Relaxed point defects in MgSnN2 (Pna21)

Each is one defect in a periodic cell, named by the atoms that it adds and removes. Nearby atoms may have rearranged, and its site needn't be the most stable one. Unless it was free, the lattice is the bulk crystal's, which may come from another functional.

Sn in place of one N atom (Mg16N31Sn17, charge +5), loosely relaxed in r2SCAN:
64
Lattice="-5.9131 -6.8783 5.4768 5.9131 -6.8783 5.4768 -5.9131 6.8783 5.4768" pbc="T T T"
Sn -0.338 -1.012 2.598
Mg -1.58 0.932 3.7
N -0.499 -0.674 4.694
N -3.362 0.968 4.737
N -3.424 -5.947 4.817
N -0.486 -4.232 4.771
N -3.389 -2.541 4.803
N 2.463 -5.959 4.883
Mg -5.385 -2.515 5.063
Sn -5.369 -5.974 5.44
Sn 0.47 -5.934 5.412
Sn -2.436 -4.248 5.433
Mg 0.484 -2.501 5.447
Sn -5.359 0.916 5.404
Mg -5.381 4.321 5.387
Sn 3.458 -4.263 5.456
Mg -2.483 -0.868 5.532
Sn -2.503 2.728 5.562
N 0.333 -5.974 7.464
N -2.495 -4.241 7.52
N 0.53 -2.516 7.548
N -5.355 0.839 7.499
N -5.278 4.238 7.479
N 0.54 -9.387 7.597
N -2.478 -7.725 7.557
N 3.556 -7.588 7.649
N -5.478 -5.932 7.577
N 3.562 -4.272 7.61
N -2.411 -0.821 7.591
N -2.417 2.62 7.596
Mg 2.225 -5.97 7.984
Sn -6.149 -3.923 8.018
Sn 2.529 -9.361 8.196
Sn -0.523 -7.691 8.168
Mg -3.399 -5.981 8.205
Mg -0.489 -4.238 8.178
Sn -0.425 -0.811 8.247
Sn -6.494 -0.659 8.244
Mg -6.361 2.603 8.171
Sn -3.368 -9.432 8.267
Sn -3.21 -2.538 8.32
Mg -3.393 0.89 8.25
N -6.436 -4.341 10.179
N -3.409 -9.425 10.333
N -0.428 -7.647 10.254
N -3.383 -5.947 10.286
N -0.452 -4.273 10.267
N -3.397 -2.551 10.344
N -9.309 -2.505 10.27
N -6.362 -0.817 10.266
N -0.445 -0.793 10.327
N -0.475 -11.139 10.37
Mg -2.413 -7.687 10.907
Mg -8.382 -0.791 10.948
Sn -5.281 -5.995 10.989
Sn -2.387 -4.275 10.972
Mg -5.395 -2.534 10.976
Mg -2.432 -0.775 10.979
N -2.455 -7.713 12.997
N -5.416 -5.981 13.034
N -2.437 -4.198 13.032
Sn -3.44 -9.398 13.694
Mg -3.425 -5.93 13.682
Mg -6.348 -4.257 13.695

Sn in place of one N atom (Mg16N31Sn17, charge -1), loosely relaxed in r2SCAN:
64
Lattice="-5.9131 -6.8783 5.4768 5.9131 -6.8783 5.4768 -5.9131 6.8783 5.4768" pbc="T T T"
N 0.514 -2.588 2.102
Sn -0.483 -0.934 2.772
N -3.321 -2.575 4.65
N 2.459 -5.997 4.83
N -0.495 -4.26 4.839
N -0.461 -0.856 4.846
N -3.474 -5.928 4.899
N -3.47 0.833 4.866
Sn -5.439 -5.954 5.531
Sn 0.517 -5.932 5.489
Sn 3.473 -4.31 5.494
Sn -2.455 -4.229 5.525
Mg 0.503 -2.572 5.523
Mg -2.471 -0.889 5.52
Sn -5.437 0.791 5.528
Sn -2.54 2.56 5.525
Mg -5.4 4.289 5.489
Sn -5.525 -2.779 7.172
N -2.548 -7.741 7.544
N 3.498 -7.695 7.543
N 0.505 -5.997 7.542
N -5.469 -6.121 7.608
N 3.312 -4.352 7.577
N -2.324 -4.298 7.603
N 0.548 -2.546 7.604
N -2.316 -0.826 7.626
N -5.46 0.946 7.602
N -2.56 2.604 7.574
N 0.483 -9.418 7.71
Sn 2.554 -9.435 8.071
Sn -0.579 -7.625 8.084
Mg 2.412 -6.074 8.245
Mg -3.462 -5.964 8.199
Mg -0.387 -4.282 8.248
Mg -3.454 0.837 8.225
Mg -6.402 2.623 8.235
Sn -3.461 -9.446 8.268
Sn -0.388 -0.829 8.275
Mg -6.64 -4.655 8.448
Sn -3.244 -2.555 8.357
Sn -6.506 -0.699 8.353
N -0.593 -11.322 10.086
Mg 0.473 -9.473 10.088
N -0.55 -7.639 10.132
N -3.415 -9.468 10.345
N -3.448 -6.003 10.286
N -0.438 -4.333 10.334
N -9.325 -2.595 10.301
N -0.399 -0.835 10.346
N -6.456 -4.364 10.477
N -3.332 -2.59 10.461
N -6.429 -0.754 10.455
Mg -5.428 -2.571 10.925
Mg -2.402 -0.806 10.946
Mg -2.45 -7.723 10.981
Sn -5.379 -6.059 10.992
Sn -2.396 -4.353 10.962
Mg -8.451 -0.819 10.958
N -5.388 -6.017 13.039
N -2.45 -4.306 13.022
N -2.563 -7.639 13.104
Mg -6.473 -4.361 13.515
Sn -3.401 -9.431 13.699
Mg -3.474 -5.939 13.76

Sn in place of one N atom (Mg16N31Sn17, charge +2, atomic moments summing to 0.7 μB), loosely relaxed in r2SCAN:
64
Lattice="-5.9131 -6.8783 5.4768 5.9131 -6.8783 5.4768 -5.9131 6.8783 5.4768" pbc="T T T"
Sn -0.341 -1.055 2.599
Mg -1.494 1.016 3.581
N -0.483 -0.671 4.692
N -3.324 0.96 4.734
N -0.481 -4.213 4.771
N -3.378 -2.537 4.801
N 2.46 -5.964 4.856
N -3.452 -5.912 4.854
Mg -5.379 -2.533 5.14
Sn 0.461 -5.938 5.402
Mg -5.368 4.314 5.386
Sn -5.396 -5.956 5.5
Sn 3.446 -4.279 5.489
Sn -2.419 -4.236 5.504
Mg 0.488 -2.496 5.466
Mg -2.444 -0.851 5.528
Sn -5.341 0.892 5.452
Sn -2.477 2.73 5.542
N 0.349 -5.987 7.47
N -5.399 0.812 7.529
N -5.288 4.182 7.482
N 0.53 -9.388 7.597
N -2.495 -7.732 7.562
N 3.549 -7.614 7.635
N -5.514 -6.009 7.611
N -2.383 -4.256 7.559
N 3.461 -4.318 7.611
N 0.543 -2.511 7.559
N -2.37 -0.835 7.584
N -2.432 2.608 7.583
Mg 2.22 -6.001 8.025
Sn -6.096 -3.697 7.991
Sn 2.526 -9.376 8.194
Sn -0.534 -7.685 8.168
Mg -3.413 -5.946 8.19
Mg -0.455 -4.234 8.195
Sn -3.411 -2.552 8.208
Sn -6.476 -0.863 8.202
Sn -0.433 -0.81 8.237
Mg -3.413 0.841 8.225
Mg -6.375 2.545 8.173
Sn -3.379 -9.448 8.266
N -6.413 -4.3 10.177
N -0.503 -11.146 10.328
N -3.403 -9.425 10.335
N -0.426 -7.661 10.257
N -3.373 -5.937 10.273
N -0.416 -4.296 10.284
N -9.302 -2.504 10.268
N -3.349 -2.545 10.333
N -6.397 -0.778 10.3
N -0.419 -0.791 10.329
Mg -2.422 -7.668 10.948
Sn -2.376 -4.244 10.942
Mg -8.386 -0.77 10.936
Mg -2.424 -0.795 10.941
Sn -5.273 -5.973 10.982
Mg -5.358 -2.485 10.956
N -2.547 -7.622 13.025
N -5.42 -5.956 13.027
N -2.439 -4.199 13.023
Sn -3.412 -9.375 13.671
Mg -3.44 -5.906 13.711
Mg -6.367 -4.26 13.682

Sn in place of one N atom (Mg16N31Sn17, charge +4, atomic moments summing to 0.7 μB), loosely relaxed in r2SCAN:
64
Lattice="-5.9131 -6.8783 5.4768 5.9131 -6.8783 5.4768 -5.9131 6.8783 5.4768" pbc="T T T"
Sn -0.333 -1.002 2.596
Mg -1.548 0.977 3.654
N -0.487 -0.665 4.688
N -3.344 0.964 4.738
N -3.432 -5.931 4.834
N -0.477 -4.23 4.76
N -3.371 -2.539 4.797
N 2.468 -5.962 4.874
Mg -5.373 -2.514 5.042
Sn 0.47 -5.941 5.394
Sn -5.349 0.896 5.428
Mg -5.375 4.324 5.39
Sn -5.376 -5.949 5.464
Sn 3.454 -4.268 5.472
Sn -2.418 -4.243 5.462
Mg 0.482 -2.503 5.452
Mg -2.461 -0.861 5.535
Sn -2.498 2.731 5.561
N 0.345 -5.983 7.454
N -2.417 -4.27 7.531
N -5.379 0.781 7.518
N -5.285 4.236 7.484
N 0.543 -9.386 7.618
N -2.491 -7.73 7.56
N 3.563 -7.592 7.636
N -5.503 -5.887 7.596
N 3.532 -4.288 7.617
N 0.526 -2.519 7.551
N -2.401 -0.848 7.596
N -2.434 2.607 7.595
Mg 2.225 -5.99 7.999
Sn -6.148 -3.797 8.036
Sn 2.548 -9.367 8.192
Sn -0.531 -7.682 8.164
Mg -3.401 -5.961 8.197
Mg -0.467 -4.244 8.19
Sn -6.529 -0.765 8.222
Sn -0.44 -0.818 8.247
Mg -3.402 0.852 8.243
Mg -6.361 2.572 8.165
Sn -3.373 -9.442 8.271
Sn -3.311 -2.581 8.262
N -6.428 -4.316 10.185
N -3.409 -9.426 10.337
N -0.434 -7.65 10.25
N -3.381 -5.939 10.278
N -0.424 -4.287 10.284
N -3.363 -2.553 10.341
N -9.307 -2.504 10.267
N -6.371 -0.815 10.272
N -0.425 -0.781 10.335
N -0.485 -11.127 10.361
Mg -2.423 -7.678 10.916
Mg -8.384 -0.785 10.945
Sn -5.277 -5.983 10.991
Sn -2.375 -4.264 10.958
Mg -5.364 -2.517 10.983
Mg -2.422 -0.787 10.956
N -2.53 -7.668 13.002
N -5.43 -5.975 13.034
N -2.433 -4.205 13.027
Sn -3.444 -9.39 13.683
Mg -3.443 -5.913 13.698
Mg -6.364 -4.261 13.691

Sn in place of one Mg atom (Mg39N80Sn41, charge +2), relaxed in r2SCAN:
160
Lattice="0 13.7565 0 5.9131 6.8783 -10.9537 -11.8261 6.8783 -5.4768" pbc="T T T"
N -5.405 18.081 -14.361
N -2.462 12.886 -14.345
N -5.445 14.605 -14.346
N -2.495 16.35 -14.347
N -2.458 19.758 -14.349
N -5.441 21.475 -14.346
N -2.493 23.231 -14.349
N -5.414 24.954 -14.347
Sn -3.452 11.183 -13.691
Sn -6.411 12.885 -13.677
Sn -0.5 12.899 -13.69
Mg -3.446 14.604 -13.684
Mg -6.423 16.308 -13.672
Mg -0.481 16.34 -13.691
Sn -3.396 18.064 -13.655
Sn -6.442 19.819 -13.657
Sn -0.484 19.773 -13.685
Mg -3.436 21.497 -13.692
Mg -6.403 23.231 -13.696
Mg -0.495 23.218 -13.703
N -0.494 9.44 -11.602
N -3.422 11.159 -11.614
N 2.49 11.169 -11.616
N -6.374 12.917 -11.603
N -0.471 12.918 -11.613
N -3.455 14.637 -11.595
N 2.453 14.639 -11.603
N -6.406 16.33 -11.598
N -0.505 16.328 -11.595
N -3.435 18.04 -11.603
N 2.486 18.04 -11.606
N -6.371 19.781 -11.606
N -0.47 19.79 -11.608
N -3.45 21.506 -11.599
N 2.46 21.507 -11.605
N -6.404 23.191 -11.598
Sn -2.457 9.456 -10.95
Mg -5.414 11.173 -10.964
Mg 0.477 11.181 -10.967
Mg -8.369 12.909 -10.969
Mg -2.467 12.898 -10.963
Mg 3.395 12.912 -10.962
Mg 0.49 18.055 -10.953
Mg -8.376 19.774 -10.95
Mg 3.438 19.772 -10.957
Sn -8.365 23.197 -10.96
Sn 3.387 9.455 -10.937
Sn -5.412 14.624 -10.944
Sn 0.485 14.622 -10.948
Sn -8.369 16.337 -10.941
Sn -2.459 16.326 -10.931
Sn 3.435 16.336 -10.939
Mg -5.422 18.048 -10.931
Mg -2.461 19.782 -10.947
Sn -5.401 21.5 -10.937
Sn 0.483 21.495 -10.941
N 3.459 6.003 -8.855
N 0.474 7.72 -8.862
N -8.397 9.472 -8.865
N -2.486 9.474 -8.874
N 3.434 9.481 -8.873
N -5.408 11.191 -8.864
N 0.506 11.194 -8.865
N -8.361 12.892 -8.856
N -2.457 12.883 -8.863
N 3.456 12.879 -8.874
N -5.444 14.603 -8.868
N 0.465 14.6 -8.87
N -8.398 16.357 -8.865
N -2.49 16.356 -8.858
N 3.427 16.355 -8.86
N -8.365 19.759 -8.856
N -2.452 19.759 -8.851
N -5.443 21.476 -8.865
N -5.409 18.072 -8.846
N 0.503 18.071 -8.849
Sn -9.347 11.19 -8.29
Mg -3.442 7.738 -8.226
Mg 2.467 7.732 -8.217
Mg -6.391 9.462 -8.233
Mg -0.492 9.462 -8.228
Sn -3.445 11.18 -8.213
Sn 2.453 11.182 -8.198
Sn -6.389 12.891 -8.213
Sn -0.498 12.893 -8.212
Mg -9.354 14.624 -8.228
Mg -3.446 14.612 -8.222
Mg 2.454 14.62 -8.225
Mg -6.401 16.341 -8.221
Mg -0.491 16.339 -8.216
Sn -9.365 18.062 -8.21
Sn -3.449 18.063 -8.196
Sn 2.46 18.063 -8.197
Sn -6.405 19.771 -8.203
Sn -0.494 19.77 -8.199
Mg -9.36 21.484 -8.24
N 2.497 4.28 -6.109
N -0.464 6.04 -6.11
N -9.371 7.757 -6.133
N -3.459 7.759 -6.125
N 2.465 7.76 -6.118
N -0.498 9.448 -6.124
N -6.418 9.457 -6.13
N -9.357 11.156 -6.145
N -3.423 11.161 -6.135
N 2.493 11.163 -6.127
N -6.383 12.908 -6.136
N -0.466 12.913 -6.13
N -9.372 14.627 -6.124
N -3.463 14.628 -6.122
N 2.464 14.623 -6.122
N -6.415 16.32 -6.123
N -0.5 16.318 -6.109
N -9.348 18.036 -6.131
N -3.423 18.037 -6.117
N -6.381 19.799 -6.127
Mg 0.491 4.29 -5.498
Mg -2.473 6.028 -5.496
Sn -11.307 7.688 -5.454
Sn -5.411 7.743 -5.471
Sn 0.502 7.757 -5.484
Sn -8.346 9.411 -5.457
Sn -2.461 9.458 -5.475
Sn -11.337 11.174 -5.5
Mg -5.409 11.181 -5.486
Mg 0.491 11.176 -5.486
Mg -8.349 12.933 -5.484
Mg -2.466 12.899 -5.492
Sn -5.421 14.62 -5.472
Sn 0.499 14.616 -5.478
Sn -11.31 14.669 -5.459
Sn -8.368 16.342 -5.469
Sn -2.465 16.325 -5.474
Mg -11.343 18.052 -5.493
Mg -5.424 18.054 -5.487
Mg -8.372 19.765 -5.489
N -5.419 4.317 -3.384
N 0.497 4.305 -3.362
N -2.468 6.012 -3.381
N -5.453 7.728 -3.396
N 0.473 7.726 -3.388
N -2.49 9.476 -3.396
N -5.416 11.192 -3.386
N 0.5 11.191 -3.383
N -2.461 12.88 -3.388
N -5.45 14.6 -3.394
N 0.47 14.593 -3.391
N -2.493 16.352 -3.387
Mg -0.503 2.562 -2.806
Sn -0.506 6.025 -2.814
Mg -3.461 7.751 -2.751
Mg -0.498 9.467 -2.758
Sn -0.502 12.887 -2.751
Mg -3.454 14.608 -2.758
Sn -3.462 4.3 -2.747
Sn -3.452 11.179 -2.734
N -0.461 6.024 -0.67
N -0.515 9.429 -0.652
N -0.48 12.924 -0.663
N -0.499 2.573 -0.646

Mg in place of one Sn atom (Mg41N80Sn39, charge -2), relaxed in r2SCAN:
160
Lattice="0 13.7565 0 5.9131 6.8783 -10.9537 -11.8261 6.8783 -5.4768" pbc="T T T"
N -2.447 12.872 -14.328
N -5.438 14.611 -14.305
N -2.472 16.365 -14.338
N -5.41 18.082 -14.327
N -2.452 19.768 -14.332
N -5.447 21.478 -14.336
N -2.484 23.23 -14.34
N -5.421 24.934 -14.322
Sn -3.461 11.184 -13.693
Sn -6.383 12.94 -13.724
Sn -0.494 12.888 -13.688
Mg -3.482 14.618 -13.744
Mg -6.392 16.308 -13.738
Mg -0.489 16.344 -13.709
Sn -3.448 18.055 -13.693
Sn -6.412 19.768 -13.685
Sn -0.49 19.776 -13.682
Mg -3.449 21.494 -13.7
Mg -6.41 23.221 -13.698
Mg -0.488 23.219 -13.697
N -0.509 9.441 -11.594
N -3.43 11.156 -11.606
N 2.471 11.156 -11.592
N -6.398 12.896 -11.608
N -0.467 12.913 -11.606
N -3.45 14.631 -11.604
N 2.463 14.633 -11.596
N -6.422 16.336 -11.599
N -0.496 16.326 -11.6
N -3.426 18.044 -11.605
N 2.475 18.039 -11.599
N -6.389 19.797 -11.603
N -0.473 19.802 -11.6
N -3.465 21.51 -11.594
N 2.452 21.514 -11.596
N -6.425 23.192 -11.594
Sn 3.515 9.448 -10.96
Mg -5.435 11.175 -10.973
Mg 0.492 11.171 -10.96
Mg -8.381 12.893 -10.97
Mg -2.47 12.901 -10.977
Mg 3.45 12.888 -10.964
Sn -5.43 14.613 -11
Sn 0.498 14.622 -10.957
Sn -8.379 16.336 -10.952
Sn -2.463 16.33 -10.963
Sn 3.458 16.342 -10.951
Mg -5.428 18.055 -10.968
Mg 0.489 18.059 -10.961
Mg -8.389 19.781 -10.96
Mg -2.469 19.78 -10.962
Mg 3.489 19.789 -10.961
Sn -2.469 9.455 -10.943
Sn -5.427 21.5 -10.937
Sn 0.508 21.506 -10.943
Sn -8.387 23.204 -10.937
N 0.462 7.723 -8.861
N -8.405 9.472 -8.864
N -2.492 9.473 -8.862
N 3.411 9.474 -8.865
N -5.416 11.189 -8.862
N 0.493 11.193 -8.859
N -8.378 12.88 -8.862
N -2.463 12.882 -8.872
N 3.451 12.883 -8.859
N -5.449 14.601 -8.898
N 0.464 14.599 -8.877
N -8.408 16.355 -8.869
N -2.49 16.357 -8.877
N 3.419 16.351 -8.87
N -5.416 18.076 -8.861
N 0.494 18.07 -8.858
N -8.374 19.759 -8.864
N -2.458 19.762 -8.858
N -5.449 21.477 -8.857
N 3.449 5.999 -8.849
Mg -3.452 7.735 -8.214
Mg 2.472 7.735 -8.228
Mg -6.414 9.462 -8.205
Mg -0.493 9.462 -8.218
Sn -9.366 11.176 -8.192
Sn -3.455 11.184 -8.211
Sn 2.461 11.173 -8.215
Sn -6.411 12.899 -8.228
Sn -0.503 12.893 -8.218
Mg -9.363 14.614 -8.224
Mg -3.457 14.616 -8.244
Mg 2.461 14.614 -8.228
Mg -6.407 16.336 -8.239
Mg -0.494 16.337 -8.229
Sn -9.379 18.065 -8.205
Sn -3.455 18.06 -8.211
Sn 2.463 18.065 -8.212
Sn -6.422 19.772 -8.196
Sn -0.496 19.771 -8.205
Mg -9.38 21.492 -8.155
N 2.48 4.273 -6.131
N -0.472 6.034 -6.125
N -9.355 7.741 -6.111
N -3.458 7.754 -6.112
N 2.448 7.754 -6.119
N -0.504 9.445 -6.116
N -6.404 9.46 -6.107
N -9.324 11.166 -6.119
N -3.422 11.166 -6.131
N 2.478 11.165 -6.132
N -6.375 12.922 -6.142
N -0.47 12.917 -6.145
N -9.364 14.63 -6.119
N -3.452 14.633 -6.137
N 2.448 14.63 -6.132
N -6.408 16.318 -6.128
N -0.499 16.316 -6.133
N -9.331 18.032 -6.126
N -3.42 18.035 -6.132
N -6.371 19.782 -6.119
Mg 0.489 4.288 -5.482
Mg -2.469 6.019 -5.477
Mg -11.327 7.743 -5.451
Sn 0.491 7.743 -5.464
Sn -5.431 7.751 -5.471
Sn -8.409 9.4 -5.483
Sn -2.465 9.458 -5.464
Mg -11.343 11.13 -5.488
Mg -5.426 11.18 -5.483
Mg 0.485 11.186 -5.475
Mg -8.373 12.894 -5.484
Mg -2.455 12.904 -5.479
Sn -11.326 14.621 -5.465
Sn -5.409 14.621 -5.473
Sn 0.49 14.615 -5.454
Sn -8.372 16.335 -5.468
Sn -2.454 16.329 -5.467
Mg -5.417 18.049 -5.481
Mg -11.347 18.093 -5.481
Mg -8.41 19.813 -5.488
N -5.403 4.31 -3.38
N 0.504 4.312 -3.388
N -2.455 5.998 -3.377
N -5.439 7.718 -3.387
N 0.46 7.719 -3.384
N -2.49 9.481 -3.385
N -5.404 11.202 -3.379
N 0.496 11.203 -3.388
N -2.444 12.888 -3.391
N -5.439 14.603 -3.392
N 0.466 14.595 -3.397
N -2.483 16.351 -3.395
Mg -0.478 2.566 -2.682
Sn -3.442 4.293 -2.71
Sn -0.493 6.001 -2.719
Mg -3.443 7.735 -2.744
Mg -0.486 9.476 -2.74
Sn -3.439 11.202 -2.725
Mg -3.433 14.611 -2.738
Sn -0.488 12.908 -2.637
N -0.494 2.581 -0.638
N -0.461 6.037 -0.642
N -0.492 9.439 -0.639
N -0.48 12.896 -0.618
